Relaxed structures from a DFT study of a single Ir adatom at an A step (with a square microfacet), with Mn in every second site of its edge, of Ir(111)

They can include metastable forms and reference structures, such as a clean host or a free molecule. Learned potentials proposed many of the starting structures, and made any amorphous part.

A clean slab (Ir78Mn2), relaxed in r2SCAN+rVV10 with the first 40 atoms held:
80
Lattice="10.8442 0 0 0 11.1779 0 0 0 24.3" pbc="T T F"
Ir 0.001 1.315 2
Ir 2.712 1.315 2
Ir 5.423 1.315 2
Ir 8.134 1.315 2
Ir 1.356 10.192 2.465
Ir 4.067 10.192 2.465
Ir 6.778 10.192 2.465
Ir 9.489 10.192 2.465
Ir 0.001 7.89 2.93
Ir 2.712 7.89 2.93
Ir 5.423 7.89 2.93
Ir 8.134 7.89 2.93
Ir 1.356 5.589 3.395
Ir 4.067 5.589 3.395
Ir 6.778 5.589 3.395
Ir 9.489 5.589 3.395
Ir 0.001 3.288 3.86
Ir 2.712 3.288 3.86
Ir 5.423 3.288 3.86
Ir 8.134 3.288 3.86
Ir 1.356 0.986 4.325
Ir 4.067 0.986 4.325
Ir 6.778 0.986 4.325
Ir 9.489 0.986 4.325
Ir 0.001 9.863 4.79
Ir 2.712 9.863 4.79
Ir 5.423 9.863 4.79
Ir 8.134 9.863 4.79
Ir 1.356 7.562 5.255
Ir 4.067 7.562 5.255
Ir 6.778 7.562 5.255
Ir 9.489 7.562 5.255
Ir 0.001 5.26 5.719
Ir 2.712 5.26 5.719
Ir 5.423 5.26 5.719
Ir 8.134 5.26 5.719
Ir 1.356 2.959 6.184
Ir 4.067 2.959 6.184
Ir 6.778 2.959 6.184
Ir 9.489 2.959 6.184
Ir 0.001 0.667 6.643
Ir 2.711 0.667 6.643
Ir 5.423 0.667 6.643
Ir 8.133 0.667 6.643
Ir 4.067 9.544 7.067
Ir 9.489 9.544 7.067
Ir 1.356 9.553 7.069
Ir 6.778 9.553 7.069
Ir -0.001 7.262 7.554
Ir 2.714 7.262 7.554
Ir 5.421 7.262 7.554
Ir 8.136 7.262 7.554
Ir 1.356 4.947 7.985
Ir 4.067 4.949 8
Ir 6.778 4.947 7.985
Ir 9.489 4.949 8
Ir 2.718 2.62 8.48
Ir 5.417 2.62 8.48
Ir 8.14 2.62 8.481
Ir 10.839 2.62 8.481
Ir 1.356 0.327 9.046
Ir 4.067 0.317 8.985
Ir 6.778 0.327 9.046
Ir 9.489 0.317 8.985
Ir 0.01 9.224 9.358
Ir 2.703 9.224 9.358
Ir 5.432 9.224 9.358
Ir 8.125 9.224 9.358
Ir 1.356 6.924 9.829
Ir 4.067 6.912 9.837
Ir 6.778 6.924 9.829
Ir 9.489 6.912 9.837
Ir 0.007 4.665 10.267
Ir 2.705 4.665 10.267
Ir 5.43 4.665 10.267
Ir 8.127 4.665 10.267
Ir 1.356 2.44 10.682
Ir 6.779 2.44 10.682
Mn 4.067 2.329 10.792
Mn 9.489 2.329 10.792

A clean slab (Ir78Mn2), relaxed in PBEsol with the first 40 atoms held:
80
Lattice="10.834 0 0 0 11.1674 0 0 0 24.2772" pbc="T T F"
Ir 0.001 1.314 1.998
Ir 2.709 1.314 1.998
Ir 5.418 1.314 1.998
Ir 8.126 1.314 1.998
Ir 1.355 10.182 2.463
Ir 4.064 10.182 2.463
Ir 6.772 10.182 2.463
Ir 9.48 10.182 2.463
Ir 0.001 7.883 2.927
Ir 2.709 7.883 2.927
Ir 5.418 7.883 2.927
Ir 8.126 7.883 2.927
Ir 1.355 5.584 3.392
Ir 4.064 5.584 3.392
Ir 6.772 5.584 3.392
Ir 9.48 5.584 3.392
Ir 0.001 3.284 3.856
Ir 2.709 3.284 3.856
Ir 5.418 3.284 3.856
Ir 8.126 3.284 3.856
Ir 1.355 0.985 4.321
Ir 4.064 0.985 4.321
Ir 6.772 0.985 4.321
Ir 9.48 0.985 4.321
Ir 0.001 9.854 4.785
Ir 2.709 9.854 4.785
Ir 5.418 9.854 4.785
Ir 8.126 9.854 4.785
Ir 1.355 7.554 5.25
Ir 4.064 7.554 5.25
Ir 6.772 7.554 5.25
Ir 9.48 7.554 5.25
Ir 0.001 5.255 5.714
Ir 2.709 5.255 5.714
Ir 5.418 5.255 5.714
Ir 8.126 5.255 5.714
Ir 1.355 2.956 6.179
Ir 4.064 2.956 6.179
Ir 6.772 2.956 6.179
Ir 9.48 2.956 6.179
Ir 0.001 0.666 6.637
Ir 2.709 0.666 6.637
Ir 5.418 0.666 6.637
Ir 8.126 0.666 6.637
Ir 1.355 9.543 7.065
Ir 4.064 9.534 7.064
Ir 6.772 9.543 7.065
Ir 9.48 9.534 7.064
Ir -0.001 7.252 7.547
Ir 2.711 7.252 7.547
Ir 5.416 7.252 7.547
Ir 8.128 7.252 7.547
Ir 1.355 4.945 7.98
Ir 4.064 4.946 7.989
Ir 6.772 4.945 7.98
Ir 9.48 4.946 7.989
Ir 2.718 2.616 8.476
Ir 5.409 2.616 8.476
Ir 8.135 2.616 8.476
Ir 10.826 2.616 8.476
Ir 1.355 0.326 9.027
Ir 4.064 0.323 8.987
Ir 6.772 0.326 9.027
Ir 9.48 0.323 8.987
Ir 0.008 9.215 9.349
Ir 2.702 9.215 9.349
Ir 5.425 9.215 9.349
Ir 8.119 9.215 9.349
Ir 1.355 6.923 9.817
Ir 4.064 6.904 9.825
Ir 6.772 6.923 9.817
Ir 9.48 6.904 9.825
Ir 0.002 4.651 10.257
Ir 2.708 4.651 10.257
Ir 5.419 4.651 10.257
Ir 8.125 4.651 10.257
Ir 1.355 2.444 10.668
Mn 4.064 2.386 10.686
Ir 6.772 2.444 10.668
Mn 9.48 2.386 10.686

A clean slab (Ir78Mn2), relaxed in RPBE with the first 40 atoms held:
80
Lattice="10.9924 0 0 0 11.3307 0 0 0 24.6322" pbc="T T F"
Ir 0.001 1.333 2.027
Ir 2.749 1.333 2.027
Ir 5.497 1.333 2.027
Ir 8.245 1.333 2.027
Ir 1.375 10.331 2.499
Ir 4.123 10.331 2.499
Ir 6.871 10.331 2.499
Ir 9.619 10.331 2.499
Ir 0.001 7.998 2.97
Ir 2.749 7.998 2.97
Ir 5.497 7.998 2.97
Ir 8.245 7.998 2.97
Ir 1.375 5.665 3.441
Ir 4.123 5.665 3.441
Ir 6.871 5.665 3.441
Ir 9.619 5.665 3.441
Ir 0.001 3.333 3.913
Ir 2.749 3.333 3.913
Ir 5.497 3.333 3.913
Ir 8.245 3.333 3.913
Ir 1.375 1 4.384
Ir 4.123 1 4.384
Ir 6.871 1 4.384
Ir 9.619 1 4.384
Ir 0.001 9.998 4.855
Ir 2.749 9.998 4.855
Ir 5.497 9.998 4.855
Ir 8.245 9.998 4.855
Ir 1.375 7.665 5.326
Ir 4.123 7.665 5.326
Ir 6.871 7.665 5.326
Ir 9.619 7.665 5.326
Ir 0.001 5.332 5.798
Ir 2.749 5.332 5.798
Ir 5.497 5.332 5.798
Ir 8.245 5.332 5.798
Ir 1.375 2.999 6.269
Ir 4.123 2.999 6.269
Ir 6.871 2.999 6.269
Ir 9.619 2.999 6.269
Ir 0.001 0.676 6.729
Ir 2.748 0.676 6.729
Ir 5.497 0.676 6.729
Ir 8.245 0.676 6.729
Ir 1.375 9.684 7.162
Ir 4.123 9.674 7.161
Ir 6.871 9.684 7.162
Ir 9.619 9.674 7.161
Ir -0.001 7.36 7.653
Ir 2.751 7.36 7.653
Ir 5.495 7.36 7.653
Ir 8.247 7.36 7.653
Ir 1.375 5.016 8.091
Ir 4.123 5.016 8.104
Ir 6.871 5.016 8.091
Ir 9.619 5.016 8.104
Ir 2.756 2.652 8.597
Ir 5.49 2.652 8.597
Ir 8.252 2.652 8.597
Ir 10.986 2.652 8.597
Ir 4.123 0.322 9.11
Ir 9.619 0.322 9.11
Ir 1.375 0.331 9.163
Ir 6.871 0.331 9.163
Ir 0.009 9.351 9.481
Ir 2.74 9.351 9.481
Ir 5.506 9.351 9.481
Ir 8.236 9.351 9.481
Ir 1.375 7.026 9.958
Ir 4.123 7.006 9.966
Ir 6.871 7.026 9.958
Ir 9.619 7.006 9.966
Ir 0.006 4.731 10.405
Ir 2.743 4.731 10.405
Ir 5.503 4.731 10.405
Ir 8.239 4.731 10.405
Ir 1.375 2.487 10.829
Ir 6.871 2.487 10.829
Mn 4.123 2.394 10.891
Mn 9.619 2.394 10.89
